Relaxed structures: P63/mmc NiSb(10-10) on R-3c NaNO3(10-14)

2 cells of NiSb(10-10) on 1 of NaNO3(10-14), with [0001] along [1-210]; the film is strained by +0.6% and −1.3% in the plane and +0.5% along its normal. The learned potential PET-MAD placed the film on the substrate, for up to three pairs of terminations. DFT then relaxed up to 6 Å on each side of the interface, with the rest of the substrate held and the rest of the film rigid, and the same atoms of each slab alone.

The interface (14 N, 14 Na, 16 Ni, 42 O and 16 Sb atoms), relaxed in r2SCAN+rVV10:
102
Lattice="5.0344 0 0 0 7.8798 0 0 0 48" pbc="T T F"
O 3.165 1.678 7.022
O 1.847 5.631 7.013
O 1.252 2.44 7.68
N 2.507 2.457 7.721
N 2.509 6.399 7.721
O 3.764 6.378 7.679
Na 5.019 0.474 7.819
Na 0.002 4.418 7.814
O 3.083 3.282 8.476
O 1.935 7.218 8.485
O 4.383 0.909 10.027
O 0.644 4.844 10.024
O 1.242 1.679 10.737
Na 2.523 3.64 10.747
O 3.786 5.618 10.734
Na 2.505 7.581 10.748
N 5.027 1.691 10.758
N 0.001 5.628 10.755
O 4.421 2.485 11.507
O 0.608 6.421 11.505
O 3.146 0.12 13.002
O 1.888 4.06 13.002
O 1.259 0.924 13.738
N 2.517 0.924 13.738
Na 0 2.894 13.738
N 2.517 4.864 13.738
O 3.776 4.864 13.738
Na 0 6.833 13.738
O 3.146 1.727 14.474
O 1.888 5.667 14.474
O 0.629 3.336 15.946
O 4.405 7.276 15.946
N 0 0.2 16.681
O 1.258 0.2 16.681
Na 2.517 2.17 16.681
N 0 4.14 16.681
O 3.776 4.14 16.681
Na 2.517 6.11 16.681
O 4.405 1.004 17.417
O 0.629 4.944 17.417
O 1.888 2.613 18.889
O 3.146 6.553 18.889
Na 0 1.447 19.625
N 2.517 3.417 19.625
O 3.776 3.417 19.625
Na 0 5.387 19.625
O 1.259 7.357 19.625
N 2.517 7.357 19.625
O 3.146 0.281 20.36
O 1.888 4.221 20.36
O 0.657 1.893 21.839
O 4.455 5.867 21.855
Na 2.561 0.75 22.607
N 0.055 2.697 22.584
O 3.839 2.714 22.608
Na 2.571 4.689 22.577
N 0.058 6.667 22.574
O 1.308 6.659 22.564
O 0.705 3.483 23.308
O 4.481 7.479 23.305
O 3.301 5.18 24.762
O 2.047 1.188 24.905
Na 0.111 0.004 25.515
Na 0.115 3.99 25.504
N 2.67 5.949 25.528
O 1.413 5.957 25.491
O 3.942 1.993 25.596
N 2.686 2.05 25.558
O 2.09 2.947 26.178
O 3.277 6.684 26.327
Sb 0.888 1.386 28.779
Sb 0.891 5.33 28.786
Ni 2.137 3.36 29.927
Ni 4.709 3.359 29.921
Ni 2.136 7.301 29.928
Ni 4.709 7.3 29.934
Sb 3.422 1.391 30.858
Sb 3.423 5.329 30.858
Sb 0.903 3.378 32.153
Sb 0.907 7.317 32.157
Ni 2.17 1.41 33.227
Ni 4.675 1.409 33.229
Ni 2.17 5.347 33.227
Ni 4.675 5.349 33.229
Sb 3.422 3.379 34.358
Sb 3.422 7.319 34.358
Sb 0.905 1.409 35.493
Sb 0.905 5.349 35.493
Ni 2.156 3.378 36.615
Ni 4.687 3.379 36.616
Ni 2.156 7.318 36.615
Ni 4.687 7.319 36.616
Sb 3.423 1.409 37.692
Sb 3.423 5.349 37.692
Sb 0.906 3.378 38.973
Sb 0.906 7.318 38.973
Ni 2.189 1.408 39.903
Ni 4.654 1.409 39.9
Ni 2.189 5.348 39.903
Ni 4.654 5.349 39.9
Sb 3.424 3.378 41.057
Sb 3.424 7.318 41.057

The slab of R-3c NaNO3(10-14) alone (14 N, 14 Na and 42 O atoms), relaxed in r2SCAN+rVV10:
70
Lattice="5.0344 0 0 0 7.8798 0 0 0 33.6" pbc="T T F"
O 3.165 1.678 7.143
O 1.847 5.631 7.134
O 1.252 2.44 7.801
N 2.507 2.457 7.841
N 2.509 6.399 7.841
O 3.764 6.378 7.8
Na 5.019 0.474 7.94
Na 0.002 4.418 7.935
O 3.083 3.282 8.597
O 1.935 7.218 8.605
O 4.383 0.909 10.148
O 0.644 4.844 10.145
O 1.242 1.679 10.858
N 5.027 1.691 10.879
Na 2.523 3.64 10.867
N 0.001 5.628 10.876
O 3.786 5.618 10.854
Na 2.505 7.581 10.869
O 4.421 2.485 11.627
O 0.608 6.421 11.625
O 3.146 0.12 13.123
O 1.888 4.06 13.123
O 1.259 0.924 13.859
N 2.517 0.924 13.859
Na 0 2.894 13.859
N 2.517 4.864 13.859
O 3.776 4.864 13.859
Na 0 6.833 13.859
O 3.146 1.727 14.594
O 1.888 5.667 14.594
O 0.629 3.336 16.066
O 4.405 7.276 16.066
N 0 0.2 16.802
O 1.258 0.2 16.802
Na 2.517 2.17 16.802
N 0 4.14 16.802
O 3.776 4.14 16.802
Na 2.517 6.11 16.802
O 4.405 1.004 17.538
O 0.629 4.944 17.538
O 1.888 2.613 19.01
O 3.146 6.553 19.01
Na 0 1.447 19.745
N 2.517 3.417 19.745
O 3.776 3.417 19.745
Na 0 5.387 19.745
O 1.259 7.357 19.745
N 2.517 7.357 19.745
O 3.146 0.281 20.481
O 1.888 4.221 20.481
O 0.623 1.857 21.975
O 4.417 5.799 21.976
Na 2.514 0.692 22.736
N 0.006 2.65 22.72
O 3.79 2.656 22.732
Na 2.526 4.632 22.734
N 0 6.592 22.721
O 1.25 6.597 22.732
O 0.642 3.438 23.457
O 4.399 7.379 23.457
O 1.93 1.074 24.994
O 3.117 5.011 24.989
N 2.523 1.894 25.744
Na 0.01 3.866 25.667
N 2.526 5.831 25.739
Na 0.003 7.806 25.666
O 3.781 1.9 25.771
O 1.268 5.841 25.765
O 3.172 6.615 26.449
O 1.878 2.681 26.451

The strained slab of P63/mmc NiSb(10-10) alone (16 Ni and 16 Sb atoms), relaxed in r2SCAN+rVV10:
32
Lattice="5.0344 0 0 0 7.8798 0 0 0 25.6" pbc="T T F"
Sb 0.95 1.488 6.649
Sb 0.95 5.428 6.649
Ni 2.18 3.458 7.805
Ni 4.753 3.458 7.805
Ni 2.18 7.398 7.805
Ni 4.753 7.398 7.805
Sb 3.467 1.488 8.734
Sb 3.467 5.428 8.734
Sb 0.95 3.458 10.033
Sb 0.95 7.398 10.033
Ni 2.214 1.488 11.103
Ni 4.72 1.488 11.102
Ni 2.214 5.428 11.103
Ni 4.72 5.428 11.102
Sb 3.467 3.458 12.232
Sb 3.467 7.398 12.232
Sb 0.949 1.488 13.367
Sb 0.949 5.428 13.367
Ni 2.201 3.457 14.489
Ni 4.732 3.459 14.49
Ni 2.201 7.397 14.489
Ni 4.732 7.399 14.49
Sb 3.467 1.488 15.566
Sb 3.467 5.428 15.566
Sb 0.951 3.457 16.847
Sb 0.951 7.397 16.847
Ni 2.234 1.487 17.777
Ni 4.699 1.489 17.774
Ni 2.234 5.427 17.777
Ni 4.699 5.428 17.774
Sb 3.469 3.458 18.931
Sb 3.469 7.397 18.931
